Relaxed surfaces of Ti2Fe2C (Fd-3m)

Miller indices refer to the conventional cell with roughly a = 11.4 Å. A slab's termination, or an adsorbate's site, needn't be the most stable one. Unless it was free, the lattice is the bulk crystal's, which may come from another functional.

A (111) slab (12 C, 24 Fe and 24 Ti atoms, net moment 45.6 μB), relaxed in r2SCAN with the first 19 atoms held:
60
Lattice="8.0414 0 0 -4.0207 6.964 0 0 0 27.4141" pbc="T T F"
Fe -2.01 5.803 11.772
Ti 4.532 0.295 12.274
Ti 7.53 0.295 12.274
Ti 6.031 2.892 12.274
Fe 0.739 2.748 12.376
Fe 3.282 2.748 12.376
Fe 2.01 4.95 12.376
C 6.031 1.161 13.498
Ti 2.01 0.57 13.916
Ti -0.511 4.938 13.916
Ti 4.532 4.938 13.916
C 0 0 14.319
C 4.021 0 14.319
C -2.01 3.482 14.319
Fe 2.01 3.482 14.319
Ti -0.511 2.026 14.722
Ti 4.532 2.026 14.722
Ti 2.01 6.394 14.722
C -2.01 5.803 15.14
Ti 4.54 0.3 7.545
Ti 7.522 0.3 7.545
Ti 6.031 2.883 7.545
C 0.107 2.383 7.655
C 3.914 2.383 7.655
C 2.01 5.68 7.655
Fe -2.01 5.803 7.813
Ti 2.01 1.717 8.262
Ti 0.482 4.364 8.262
Ti 3.539 4.364 8.262
C 6.031 1.161 8.609
Fe -2.01 4.324 9.676
Fe -3.291 6.543 9.676
Fe -0.729 6.543 9.676
Ti -0.483 2.042 9.862
Ti 4.504 2.042 9.862
Ti 2.01 6.361 9.862
Fe 2.01 3.482 10.293
Fe 2.01 1.153 11.036
C 6.031 1.161 11.027
Fe -0.006 4.646 11.036
Fe 4.027 4.646 11.036
Fe 2.01 2.017 16.246
Fe 0.741 4.215 16.246
Fe 3.279 4.215 16.246
Ti -2.01 4.072 16.347
Ti -3.51 6.669 16.347
Ti -0.511 6.669 16.347
Fe 6.031 1.161 16.825
Fe -0.009 2.316 17.581
Fe 4.029 2.316 17.581
Fe 2.01 5.813 17.581
C -2.01 5.803 17.786
Fe 2.01 3.482 18.357
Ti 2.01 0.758 18.657
Ti -0.349 4.844 18.657
Ti 4.369 4.844 18.657
Fe 4.772 0.434 18.877
Fe 7.29 0.434 18.877
Fe 6.031 2.615 18.877
C -2.01 5.803 19.33

A (110) slab (18 C, 36 Fe and 36 Ti atoms, net moment 70 μB), relaxed in r2SCAN with the first 36 atoms held:
90
Lattice="8.0414 0 0 0 11.3722 0 0 0 26.5342" pbc="T T F"
Fe 6.031 0.523 11.143
Fe 2.01 10.85 11.143
Ti 0.511 4.265 11.371
Ti 3.509 4.265 11.371
Ti 4.532 7.108 11.371
Ti 7.53 7.108 11.371
C 2.01 2.843 11.882
Fe 6.031 2.843 11.882
Fe 2.01 8.529 11.882
C 6.031 8.529 11.882
Ti 0.511 1.422 12.393
Ti 3.509 1.422 12.393
Ti 4.532 9.951 12.393
Ti 7.53 9.951 12.393
Fe 6.031 5.164 12.621
Fe 2.01 6.209 12.621
C 0 0 13.892
C 4.021 0 13.892
Ti 6.031 0.699 13.892
C 2.01 1.422 13.892
Fe 4.76 3.366 13.892
Fe 7.302 3.366 13.892
Ti 2.01 3.542 13.892
Fe 0 5.686 13.892
Fe 4.021 5.686 13.892
Ti 6.031 7.831 13.892
Fe 0.739 8.007 13.892
Fe 3.282 8.007 13.892
C 6.031 9.951 13.892
Ti 2.01 10.674 13.892
Fe 6.031 5.164 15.164
Fe 2.01 6.209 15.164
Ti 0.511 1.422 15.391
Ti 3.509 1.422 15.391
Ti 4.532 9.951 15.391
Ti 7.53 9.951 15.391
Ti 0.446 1.417 7.64
Ti 3.574 1.417 7.64
Ti 4.467 9.955 7.64
Ti 7.595 9.955 7.64
C 2.01 2.768 7.659
C 6.031 8.604 7.659
Fe 6.031 2.864 7.905
Fe 2.01 8.508 7.905
Fe 6.031 0.5 8.527
Ti 0.563 4.134 8.471
Ti 3.458 4.134 8.471
Ti 4.583 7.239 8.471
Ti 7.479 7.239 8.471
Fe 2.01 10.872 8.527
C 0 5.686 9.773
C 4.021 5.686 9.773
Fe 0 0 9.903
Fe 4.021 0 9.903
Ti 2.01 2.086 9.943
Fe 4.757 2.327 9.851
Fe 7.305 2.327 9.851
C 2.01 4.246 9.87
Ti 6.031 4.967 9.897
Ti 2.01 6.406 9.897
C 6.031 7.126 9.87
Fe 0.737 9.045 9.851
Fe 3.284 9.045 9.851
Ti 6.031 9.286 9.943
Fe 6.031 2.835 15.937
Fe 2.01 8.537 15.937
C 2.01 2.923 16.093
C 6.031 8.45 16.093
Ti 0.276 4.227 16.302
Ti 3.744 4.227 16.302
Ti 4.297 7.145 16.302
Ti 7.765 7.145 16.302
Fe 6.031 0.554 16.609
Fe 2.01 10.819 16.609
C 2.01 3.744 17.356
C 6.031 7.628 17.356
C 0 5.686 17.679
C 4.021 5.686 17.679
Fe 0 0 17.883
Fe 4.021 0 17.883
Ti 2.01 1.774 17.887
Fe 4.764 2.297 17.937
Fe 7.298 2.297 17.937
Ti 6.031 5.611 17.9
Ti 2.01 5.762 17.9
Fe 0.743 9.075 17.937
Fe 3.278 9.075 17.937
Ti 6.031 9.599 17.887
Fe 6.031 0.642 19.137
Fe 2.01 10.73 19.137

A (311) slab (18 C, 36 Fe and 36 Ti atoms, net moment 71.2 μB), relaxed in r2SCAN with the first 33 atoms held:
90
Lattice="8.0414 0 0 -4.0207 13.3351 0 0 0 24.7686" pbc="T T F"
C -2.01 12.729 10.561
Ti -0.511 6.524 10.779
Ti 4.532 6.524 10.779
Fe 6.031 2.264 10.92
Fe 0 3.637 10.989
Fe 4.021 3.637 10.989
C -2.01 10.304 10.989
Fe 2.01 10.304 10.989
Fe 2.01 5.01 11.059
Ti 0.511 0.75 11.2
Ti 3.509 0.75 11.2
C -2.01 7.88 11.418
Fe 6.031 4.564 12.004
Ti 2.01 7.572 12.072
Ti -0.511 9.236 12.057
Ti 4.532 9.236 12.057
Fe 0.739 11.9 12.319
Fe 3.282 11.9 12.319
Ti -2.01 11.825 12.479
C 2.01 0.606 12.704
Fe 6.031 0.606 12.704
C 0 7.274 12.704
C 4.021 7.274 12.704
Ti 2.01 2.722 12.929
Fe -0.739 2.647 13.088
Fe 4.76 2.647 13.088
Ti -2.01 6.976 13.336
Ti 0.511 5.312 13.351
Ti 3.509 5.312 13.351
Fe 2.01 9.983 13.404
C 2.01 6.668 13.99
Ti 0.511 0.462 14.208
Ti 3.509 0.462 14.208
Fe 2.01 8.37 7.513
Ti 0.524 12.48 7.495
Ti 3.497 12.48 7.495
C 6.031 0.533 7.579
Fe 2.01 2.83 7.597
Fe -0.06 9.72 7.643
Fe 4.08 9.72 7.643
Fe -2.01 11.129 7.654
C 6.031 3.278 7.946
Ti -0.267 6.989 7.971
Ti 4.288 6.989 7.971
Ti 4.624 1.924 8.453
Ti 7.438 1.924 8.453
Fe 2.01 10.665 8.563
Ti 2.01 0.287 8.727
Fe 0.743 4.573 8.846
Fe 3.278 4.573 8.846
C -2.01 6.671 9.024
C 4.046 0.023 9.243
C 8.016 0.023 9.243
Ti 6.031 4.566 9.319
Fe 2.01 6.624 9.268
Ti -2.01 8.78 9.539
Fe 0.746 8.715 9.672
Fe 3.275 8.715 9.672
Fe 2.01 2.692 9.941
Ti 2.01 13.035 9.933
Ti -0.5 11.365 9.956
Ti 4.52 11.365 9.956
Fe -2.01 9.504 14.326
Fe 6.031 4.209 14.424
Fe -0.043 10.904 14.403
Fe 4.064 10.904 14.403
C 2.01 4.264 14.538
Fe 2.01 12.292 14.489
Ti 0.508 8.036 14.666
Ti 3.512 8.036 14.666
C 2.01 1.877 14.834
Ti 0.42 3.152 15.434
Ti 3.6 3.152 15.434
Fe -2.01 11.834 15.444
Ti 6.031 1.251 15.635
Fe -0.767 5.771 15.692
Fe 4.788 5.771 15.692
Ti 2.01 5.952 15.869
Fe -2.01 7.819 16.06
C 2.01 8.124 16.145
Ti 2.01 10.165 16.109
C -0.043 1.214 16.343
C 4.064 1.214 16.343
Fe -0.804 9.909 16.499
Fe 4.825 9.909 16.499
C 2.01 12.363 16.476
Ti 2.01 1.056 16.613
Ti 0.116 12.538 16.731
Ti 3.905 12.538 16.731
Fe 6.031 4.025 16.76
